Relaxed structures from a DFT study of the reaction O-H* + InMe3 → O-InMe2* + CH4 (first ligand exchange) on hydroxylated monoclinic ZrO2(-111), with 4.5 bridging OH per nm²

They can include metastable forms, forms that only their symmetry keeps from distorting, and reference structures, such as a clean host or a free molecule. Many lattices were held, and may come from another functional. Learned potentials proposed many of the starting structures, and made any amorphous part.

A slab (2 C, 17 H, 1 In, 78 O and 36 Zr atoms), relaxed in r2SCAN+rVV10 with the first 45 atoms held:
134
Lattice="11.9703 0 0 -4.9808 11.1149 0 0 0 27.5" pbc="T T F"
H 0.136 2.003 6.001
H 6.455 5.707 6.001
H 0.808 9.414 6
H 7.439 2.711 6.131
H 1.79 6.416 6.131
H -3.862 10.115 6.135
O -0.314 2.757 6.399
O 6.005 6.461 6.4
O 0.357 10.167 6.4
O 7.946 3.331 6.665
O 2.297 7.037 6.664
O -3.355 10.739 6.665
O 10.665 0.424 7.316
O 5.014 4.129 7.315
O -0.636 7.834 7.316
O 4.149 0.677 7.63
O 8.146 0.699 7.563
Zr 9.684 2.355 7.648
O -1.501 4.382 7.631
O 2.496 4.404 7.561
Zr 4.033 6.059 7.648
O -3.155 8.109 7.562
O 4.819 8.087 7.63
Zr -1.617 9.764 7.647
Zr 3.741 2.632 8.046
Zr -1.91 6.337 8.046
Zr 4.411 10.042 8.046
Zr 6.226 0.108 8.101
Zr 0.575 3.813 8.1
Zr 6.894 7.518 8.101
O 1.751 2.014 8.175
O 8.07 5.719 8.178
O 2.42 9.424 8.178
Zr 0.501 0.4 8.405
Zr 6.821 4.106 8.405
Zr 1.17 7.811 8.405
O 5.89 2.14 8.743
O 0.24 5.845 8.743
O 6.559 9.55 8.743
O -0.659 2.231 9.026
O 5.661 5.936 9.027
O 0.01 9.641 9.027
O 8.57 3.07 9.241
O 2.919 6.775 9.241
O -2.731 10.48 9.241
O 3.783 3.014 9.979
O -1.861 6.695 10.004
O 4.474 10.431 9.991
O 6.673 0.171 10.301
O 1.024 3.906 10.308
O 7.361 7.591 10.338
O 0.245 0.308 10.542
O 6.567 4.033 10.54
O 0.914 7.725 10.55
Zr 5.558 2.028 10.839
Zr -0.097 5.733 10.85
Zr 6.231 9.441 10.857
O 4.922 7.882 11.029
O 4.249 0.463 11.054
Zr -0.27 2.327 11.129
O -1.406 4.163 11.065
Zr 6.041 6.037 11.177
Zr 0.393 9.742 11.172
Zr 8.605 3.528 11.297
Zr 2.969 7.276 11.262
Zr -2.676 10.95 11.26
O 9.765 1.728 11.448
O 4.079 5.457 11.399
O -1.572 9.12 11.401
Zr 8.421 0.172 11.583
Zr 2.774 3.881 11.574
Zr -2.876 7.55 11.616
O 1.788 1.868 11.871
O 8.102 5.537 11.943
O 2.459 9.302 11.898
O 7.292 1.981 12.026
O 1.647 5.708 12.119
O -3.996 9.394 12.13
O 4.558 2.991 12.399
O -1.094 6.595 12.472
O 5.231 10.32 12.453
O -0.179 2.852 13.154
O 6.091 6.492 13.207
O 0.412 10.122 13.197
O 3.325 7.374 13.4
O -2.317 11.062 13.402
O 8.909 3.577 13.534
O 8.159 0.083 13.692
O 2.441 3.746 13.68
O -3.217 7.429 13.725
Zr 1.557 1.758 14.019
Zr 2.167 9.207 14.046
Zr 7.817 5.451 14.083
O 0.258 0.189 14.278
Zr 2.154 5.811 14.33
Zr -3.55 9.478 14.341
O 5.633 1.412 14.43
Zr 4.55 3.247 14.356
Zr -1.059 6.961 14.417
O 0.948 7.59 14.381
Zr 5.265 10.688 14.397
Zr 7.617 1.982 14.506
O 6.571 3.853 14.582
Zr -1.21 3.59 14.667
O 0.213 5.189 14.843
O 4.169 5.231 14.784
Zr 4.969 7.277 14.788
O -1.478 8.904 14.813
O 6.472 8.913 14.779
Zr -0.698 10.943 14.788
O 9.914 1.64 15.049
O -2.317 5.402 15.126
O 3.991 9.195 15.099
O 3.28 1.786 15.174
O 0.438 2.58 15.747
O 1.113 10.148 15.747
O 6.671 6.332 15.787
O -2.671 10.543 16.03
O 3.072 6.867 16.052
H 1.633 10.88 16.149
H 0.973 3.196 16.261
H 6.421 5.582 16.341
H 1.865 0.184 16.431
O 7.582 1.513 16.382
H 2.632 7.628 16.452
H 6.049 10.319 17.131
In 9.491 1.512 17.25
H 9.64 4.297 17.271
H 4.404 9.91 17.657
C 5.207 10.641 17.757
C 9.955 3.506 17.96
H -0.951 3.618 18.174
H 5.571 10.641 18.786
H 9.404 3.669 18.89

A slab (2 C, 17 H, 1 In, 78 O and 36 Zr atoms), relaxed in r2SCAN+rVV10 with the first 45 atoms held:
134
Lattice="11.9703 0 0 -4.9808 11.1149 0 0 0 27.5" pbc="T T F"
H 0.136 2.003 6.001
H 6.455 5.707 6.001
H 0.808 9.414 6
H 7.439 2.711 6.131
H 1.79 6.416 6.131
H -3.862 10.115 6.135
O -0.314 2.757 6.399
O 6.005 6.461 6.4
O 0.357 10.167 6.4
O 7.946 3.331 6.665
O 2.297 7.037 6.664
O -3.355 10.739 6.665
O 10.665 0.424 7.316
O 5.014 4.129 7.315
O -0.636 7.834 7.316
O 4.149 0.677 7.63
O 8.146 0.699 7.563
Zr 9.684 2.355 7.648
O -1.501 4.382 7.631
O 2.496 4.404 7.561
Zr 4.033 6.059 7.648
O -3.155 8.109 7.562
O 4.819 8.087 7.63
Zr -1.617 9.764 7.647
Zr 3.741 2.632 8.046
Zr -1.91 6.337 8.046
Zr 4.411 10.042 8.046
Zr 6.226 0.108 8.101
Zr 0.575 3.813 8.1
Zr 6.894 7.518 8.101
O 1.751 2.014 8.175
O 8.07 5.719 8.178
O 2.42 9.424 8.178
Zr 0.501 0.4 8.405
Zr 6.821 4.106 8.405
Zr 1.17 7.811 8.405
O 5.89 2.14 8.743
O 0.24 5.845 8.743
O 6.559 9.55 8.743
O -0.659 2.231 9.026
O 5.661 5.936 9.027
O 0.01 9.641 9.027
O 8.57 3.07 9.241
O 2.919 6.775 9.241
O -2.731 10.48 9.241
O 3.783 3.015 9.979
O -1.861 6.695 10.004
O 4.475 10.431 9.991
O 6.673 0.171 10.301
O 1.024 3.905 10.308
O 7.361 7.591 10.337
O 0.246 0.308 10.543
O 6.567 4.033 10.54
O 0.914 7.725 10.549
Zr 5.558 2.028 10.839
Zr -0.098 5.733 10.85
Zr 6.232 9.441 10.857
O 4.922 7.882 11.029
O 4.249 0.463 11.054
Zr -0.27 2.327 11.129
O -1.406 4.163 11.065
Zr 6.041 6.037 11.176
Zr 0.393 9.742 11.172
Zr 8.605 3.528 11.297
Zr 2.969 7.276 11.262
Zr -2.676 10.95 11.26
O 9.765 1.728 11.447
O 4.079 5.457 11.399
O -1.573 9.12 11.401
Zr 8.421 0.172 11.582
Zr 2.774 3.882 11.573
Zr -2.877 7.55 11.617
O 1.788 1.868 11.871
O 8.101 5.538 11.944
O 2.459 9.302 11.898
O 7.292 1.981 12.026
O 1.647 5.708 12.118
O -3.996 9.393 12.13
O 4.558 2.994 12.398
O -1.094 6.596 12.473
O 5.231 10.32 12.453
O -0.18 2.851 13.155
O 6.091 6.494 13.207
O 0.412 10.121 13.197
O 3.325 7.374 13.4
O -2.318 11.062 13.403
O 8.909 3.576 13.533
O 8.16 0.083 13.691
O 2.441 3.746 13.68
O -3.218 7.429 13.726
Zr 1.557 1.758 14.02
Zr 2.166 9.208 14.046
Zr 7.818 5.451 14.083
O 0.257 0.191 14.278
Zr 2.154 5.811 14.33
Zr -3.55 9.478 14.343
O 5.631 1.412 14.423
Zr 4.549 3.247 14.355
Zr -1.059 6.961 14.417
O 0.947 7.59 14.381
Zr 5.265 10.689 14.397
Zr 7.615 1.98 14.504
O 6.572 3.852 14.584
Zr -1.211 3.59 14.667
O 0.213 5.189 14.843
O 4.17 5.232 14.783
Zr 4.969 7.277 14.787
O -1.479 8.905 14.814
O 6.472 8.915 14.782
Zr -0.697 10.943 14.788
O 9.911 1.641 15.055
O -2.318 5.401 15.126
O 3.991 9.195 15.099
O 3.28 1.786 15.175
O 0.439 2.581 15.748
O 1.114 10.15 15.746
O 6.672 6.331 15.787
O -2.672 10.544 16.03
O 3.07 6.866 16.052
H 1.634 10.885 16.145
H 0.977 3.197 16.259
H 6.419 5.579 16.338
H 1.863 0.185 16.432
O 7.571 1.498 16.377
H 2.627 7.624 16.454
H 6.103 10.379 17.202
In 9.475 1.516 17.257
H 9.439 4.296 17.324
H 4.435 9.905 17.593
C 5.207 10.654 17.772
C 9.891 3.525 17.956
H -1.007 3.716 18.046
H 5.491 10.634 18.827
H 9.453 3.63 18.952

A slab (2 C, 17 H, 1 In, 78 O and 36 Zr atoms), relaxed in r2SCAN+rVV10 with the first 45 atoms held:
134
Lattice="11.9703 0 0 -4.9808 11.1149 0 0 0 27.5" pbc="T T F"
H 0.136 2.003 6.001
H 6.455 5.707 6.001
H 0.808 9.414 6
H 7.439 2.711 6.131
H 1.79 6.416 6.131
H -3.862 10.115 6.135
O -0.314 2.757 6.399
O 6.005 6.461 6.4
O 0.357 10.167 6.4
O 7.946 3.331 6.665
O 2.297 7.037 6.664
O -3.355 10.739 6.665
O 10.665 0.424 7.316
O 5.014 4.129 7.315
O -0.636 7.834 7.316
O 4.149 0.677 7.63
O 8.146 0.699 7.563
Zr 9.684 2.355 7.648
O -1.501 4.382 7.631
O 2.496 4.404 7.561
Zr 4.033 6.059 7.648
O -3.155 8.109 7.562
O 4.819 8.087 7.63
Zr -1.617 9.764 7.647
Zr 3.741 2.632 8.046
Zr -1.91 6.337 8.046
Zr 4.411 10.042 8.046
Zr 6.226 0.108 8.101
Zr 0.575 3.813 8.1
Zr 6.894 7.518 8.101
O 1.751 2.014 8.175
O 8.07 5.719 8.178
O 2.42 9.424 8.178
Zr 0.501 0.4 8.405
Zr 6.821 4.106 8.405
Zr 1.17 7.811 8.405
O 5.89 2.14 8.743
O 0.24 5.845 8.743
O 6.559 9.55 8.743
O -0.659 2.231 9.026
O 5.661 5.936 9.027
O 0.01 9.641 9.027
O 8.57 3.07 9.241
O 2.919 6.775 9.241
O -2.731 10.48 9.241
O 3.802 3.018 9.995
O -1.846 6.723 9.984
O 4.463 10.43 9.99
O 6.684 0.199 10.321
O 1.043 3.898 10.322
O 7.345 7.606 10.308
O 0.242 0.318 10.548
O 6.56 4.018 10.545
O 0.913 7.726 10.552
Zr 5.559 2.033 10.848
Zr -0.08 5.732 10.843
Zr 6.222 9.442 10.842
O 4.241 0.465 10.995
O -1.4 4.167 10.994
O 4.905 7.876 11.011
Zr -0.282 2.339 11.175
Zr 6.028 6.044 11.169
Zr 0.388 9.755 11.169
Zr 8.622 3.563 11.255
Zr 2.96 7.275 11.286
Zr -2.682 10.965 11.263
O 9.743 1.728 11.435
O 4.088 5.43 11.433
O -1.556 9.134 11.431
Zr 8.419 0.153 11.591
Zr 2.778 3.858 11.6
Zr -2.883 7.568 11.566
O 1.792 1.871 11.888
O 8.094 5.588 11.865
O 2.42 9.301 11.92
O 7.312 1.999 12.116
O 1.649 5.691 12.123
O -4.017 9.394 12.096
O -1.121 6.571 12.434
O 5.192 10.286 12.447
O 4.554 2.865 12.465
O -0.191 2.852 13.192
O 6.096 6.563 13.192
O 0.414 10.318 13.193
O 9.047 3.705 13.381
O 3.342 7.348 13.407
O -2.348 11.031 13.389
O 8.099 0.086 13.712
O 2.465 3.746 13.715
O -3.211 7.465 13.666
Zr 1.555 1.759 14.021
Zr 7.857 5.511 14.007
O 6.611 3.903 14.143
Zr 2.125 9.254 14.112
O 0.239 0.186 14.23
O 0.928 7.586 14.247
Zr 7.851 2.133 14.299
Zr 2.128 5.793 14.329
Zr -3.595 9.489 14.307
Zr 4.642 3.278 14.404
Zr -1.051 6.96 14.367
Zr 5.241 10.684 14.384
O 9.869 1.556 14.782
Zr -1.303 3.575 14.783
O 4.203 5.209 14.821
Zr 4.961 7.261 14.778
O -1.519 8.905 14.834
Zr -0.73 10.827 14.825
O 0.198 5.203 14.871
O 6.475 8.907 14.862
O 3.41 1.704 15.059
O -2.315 5.498 15.123
O 3.975 9.176 15.113
O 6.03 1.657 15.188
O 1.012 10.032 15.704
O 0.435 2.556 15.761
O 6.718 6.264 15.751
O 8.713 3.211 16.017
O 3.001 6.838 16.042
O -2.754 10.536 16.024
H 0.95 3.17 16.298
H 7.227 6.86 16.312
H 1.764 0.166 16.428
H 8.289 3.986 16.406
H 2.553 7.593 16.442
In 6.47 0.523 17.078
H 9.152 1.069 17.179
H 3.877 10.418 17.343
C 8.534 0.302 17.646
H 4.197 1.846 17.843
H 3.879 0.104 17.916
C 4.616 0.881 18.134
H 8.612 0.393 18.731
H 4.801 0.883 19.21

A slab (2 C, 17 H, 1 In, 78 O and 36 Zr atoms), relaxed in r2SCAN+rVV10 with the first 45 atoms held:
134
Lattice="11.9703 0 0 -4.9808 11.1149 0 0 0 27.5" pbc="T T F"
H 0.136 2.003 6.001
H 6.455 5.707 6.001
H 0.808 9.414 6
H 7.439 2.71 6.131
H 1.79 6.416 6.131
H -3.862 10.115 6.135
O -0.314 2.757 6.399
O 6.005 6.461 6.4
O 0.357 10.167 6.4
O 7.946 3.331 6.665
O 2.297 7.037 6.664
O -3.355 10.739 6.665
O 10.665 0.424 7.316
O 5.014 4.129 7.315
O -0.636 7.834 7.316
O 4.15 0.677 7.63
O 8.146 0.699 7.563
Zr 9.684 2.355 7.648
O -1.501 4.382 7.631
O 2.496 4.404 7.561
Zr 4.033 6.059 7.648
O -3.154 8.109 7.562
O 4.819 8.087 7.63
Zr -1.617 9.764 7.648
Zr 3.741 2.632 8.046
Zr -1.91 6.337 8.046
Zr 4.411 10.042 8.046
Zr 6.226 0.108 8.101
Zr 0.575 3.813 8.1
Zr 6.894 7.518 8.101
O 1.75 2.014 8.175
O 8.07 5.719 8.178
O 2.42 9.424 8.178
Zr 0.501 0.4 8.405
Zr 6.821 4.106 8.405
Zr 1.17 7.811 8.405
O 5.89 2.14 8.743
O 0.24 5.845 8.743
O 6.559 9.55 8.743
O -0.659 2.231 9.026
O 5.661 5.936 9.027
O 0.01 9.641 9.027
O 8.57 3.07 9.241
O 2.919 6.775 9.241
O -2.731 10.48 9.24
O 3.791 3.005 9.99
O -1.841 6.713 9.986
O 4.47 10.42 9.994
O 6.682 0.201 10.32
O 1.032 3.893 10.324
O 7.351 7.61 10.314
O 0.252 0.317 10.546
O 6.553 4.012 10.543
O 0.905 7.721 10.549
Zr 5.561 2.035 10.847
Zr 6.213 9.446 10.836
Zr -0.086 5.732 10.86
O 4.244 0.464 11.019
O -1.403 4.167 11.026
O 4.914 7.878 11.023
Zr -0.286 2.335 11.18
Zr 6.028 6.04 11.167
Zr 0.404 9.743 11.174
Zr 8.616 3.548 11.261
Zr 2.959 7.273 11.276
Zr -2.663 10.981 11.268
O 9.738 1.725 11.411
O 4.084 5.43 11.421
O -1.565 9.141 11.449
Zr 8.421 0.152 11.601
Zr 2.769 3.861 11.591
Zr -2.864 7.544 11.552
O 1.773 1.864 11.915
O 8.089 5.57 11.866
O 2.46 9.291 11.868
O 7.301 1.993 12.117
O 1.645 5.696 12.11
O -4.002 9.408 12.101
O 4.529 2.887 12.442
O -1.119 6.587 12.459
O 5.256 10.33 12.461
O -0.24 2.797 13.216
O 6.086 6.524 13.19
O 0.451 10.238 13.173
O 8.986 3.66 13.398
O 3.322 7.357 13.406
O -2.337 11.075 13.48
O -3.212 7.437 13.638
O 8.108 0.052 13.69
O 2.429 3.765 13.695
Zr 7.829 5.474 14.015
Zr 1.514 1.783 14.073
Zr 2.162 9.219 14.089
O 0.879 7.578 14.214
Zr -3.584 9.443 14.175
Zr 7.779 2.088 14.335
O 6.578 3.884 14.264
Zr 2.077 5.803 14.321
Zr 4.576 3.283 14.381
Zr -1.096 7.015 14.416
Zr 5.269 10.668 14.416
O 0.313 0.146 14.486
O 5.828 1.524 14.813
O 9.835 1.521 14.809
Zr -1.357 3.565 14.802
O 4.167 5.231 14.818
Zr 4.955 7.241 14.779
O 6.509 8.859 14.822
Zr -0.55 11.021 14.825
O 0.146 5.219 14.855
O -1.702 8.997 14.982
O 3.301 1.792 15.148
O -2.351 5.493 15.114
O 4.023 9.166 15.124
O 1.111 9.94 15.659
O 0.373 2.628 15.783
O 6.706 6.263 15.759
O 8.658 3.163 16.032
O 2.946 6.858 16.03
H 0.882 3.248 16.318
H 7.224 6.901 16.264
H 8.206 3.918 16.428
H 2.506 7.615 16.435
H 0.207 6.99 16.947
O -1.076 10.897 16.922
H 3.715 0.644 17.305
H -1.383 7.74 17.315
C -0.348 7.623 17.649
In 0.513 9.608 17.693
H 7.091 0.567 18.346
H -0.348 7.112 18.613
C 1.738 10.85 18.948
H 2.589 10.296 19.349
H 6.14 0.131 19.784

A slab (2 C, 17 H, 1 In, 78 O and 36 Zr atoms), relaxed in r2SCAN+rVV10 with the first 45 atoms held:
134
Lattice="11.9703 0 0 -4.9808 11.1149 0 0 0 27.5" pbc="T T F"
H 0.136 2.003 6.001
H 6.455 5.707 6.001
H 0.808 9.414 6
H 7.439 2.71 6.131
H 1.79 6.416 6.131
H -3.862 10.115 6.135
O -0.314 2.757 6.399
O 6.005 6.461 6.4
O 0.357 10.167 6.4
O 7.946 3.331 6.665
O 2.297 7.037 6.664
O -3.355 10.739 6.665
O 10.665 0.424 7.316
O 5.014 4.129 7.315
O -0.636 7.834 7.316
O 4.15 0.677 7.63
O 8.146 0.699 7.563
Zr 9.684 2.355 7.648
O -1.501 4.382 7.631
O 2.496 4.404 7.561
Zr 4.033 6.059 7.648
O -3.154 8.109 7.562
O 4.819 8.087 7.63
Zr -1.617 9.764 7.648
Zr 3.741 2.632 8.046
Zr -1.91 6.337 8.046
Zr 4.411 10.042 8.046
Zr 6.226 0.108 8.101
Zr 0.575 3.813 8.1
Zr 6.894 7.518 8.101
O 1.75 2.014 8.175
O 8.07 5.719 8.178
O 2.42 9.424 8.178
Zr 0.501 0.4 8.405
Zr 6.821 4.106 8.405
Zr 1.17 7.811 8.405
O 5.89 2.14 8.743
O 0.24 5.845 8.743
O 6.559 9.55 8.743
O -0.659 2.231 9.026
O 5.661 5.936 9.027
O 0.01 9.641 9.027
O 8.57 3.07 9.241
O 2.919 6.775 9.241
O -2.731 10.48 9.24
O 3.803 3.028 9.992
O -1.853 6.727 9.982
O 4.468 10.421 9.995
O 6.687 0.197 10.321
O 1.031 3.897 10.312
O 7.351 7.609 10.313
O 0.246 0.319 10.55
O 6.556 4.013 10.541
O 0.911 7.725 10.548
Zr -0.092 5.733 10.842
Zr 6.229 9.446 10.848
Zr 5.554 2.031 10.859
O 4.242 0.471 10.993
O -1.407 4.161 11.014
O 4.913 7.876 11.023
Zr 6.042 6.036 11.13
Zr -0.284 2.339 11.174
Zr 0.395 9.749 11.171
Zr 8.617 3.542 11.26
Zr 2.961 7.269 11.283
Zr -2.676 10.977 11.267
O 9.738 1.717 11.421
O 4.099 5.44 11.446
O -1.554 9.143 11.43
Zr 8.418 0.147 11.603
Zr 2.775 3.867 11.584
Zr -2.873 7.571 11.58
O 1.781 1.893 11.892
O 8.094 5.57 11.867
O 2.448 9.281 11.899
O 7.296 1.988 12.123
O 1.646 5.691 12.093
O -3.993 9.411 12.111
O -1.148 6.562 12.426
O 4.538 2.9 12.468
O 5.219 10.29 12.461
O -0.224 2.819 13.202
O 6.121 6.561 13.154
O 0.468 10.326 13.167
O 8.979 3.645 13.396
O -2.306 11.107 13.401
O 3.326 7.342 13.456
O 8.106 0.046 13.712
O 2.475 3.797 13.708
O -3.221 7.447 13.687
Zr 1.534 1.787 14.04
Zr 7.874 5.467 14.009
O 0.888 7.579 14.131
Zr 2.151 9.229 14.089
O 0.281 0.185 14.316
Zr 7.745 2.083 14.345
O 6.558 3.919 14.262
Zr 2.052 5.802 14.326
Zr -3.496 9.518 14.305
Zr 4.574 3.316 14.417
Zr -1.081 6.966 14.367
Zr 5.268 10.667 14.405
Zr 5.079 7.28 14.676
O -1.468 8.943 14.686
O 5.816 1.545 14.845
O 9.835 1.511 14.814
Zr -1.36 3.53 14.789
O 0.138 5.177 14.802
O 6.536 8.898 14.838
Zr -0.613 10.958 14.801
O 4.107 5.342 15.028
O 3.321 1.805 15.143
O -2.347 5.447 15.115
O 4.017 9.12 15.131
O 6.741 6.284 15.743
O 1.011 9.907 15.697
O 0.392 2.586 15.777
O 8.628 3.141 16.031
O -2.574 10.522 16.043
H 7.27 6.922 16.237
H 0.901 3.217 16.297
O 2.232 6.806 16.262
H 8.179 3.898 16.427
H 1.967 0.156 16.464
H 2.929 6.428 16.812
H -0.888 6.572 16.963
H -1.623 8.214 17.118
In 1.105 8.453 17.295
C -0.846 7.539 17.48
H 3.396 9.686 17.958
H -1.043 7.314 18.532
C 2.655 9.191 18.589
H 3.136 8.374 19.132
H 2.269 9.908 19.316
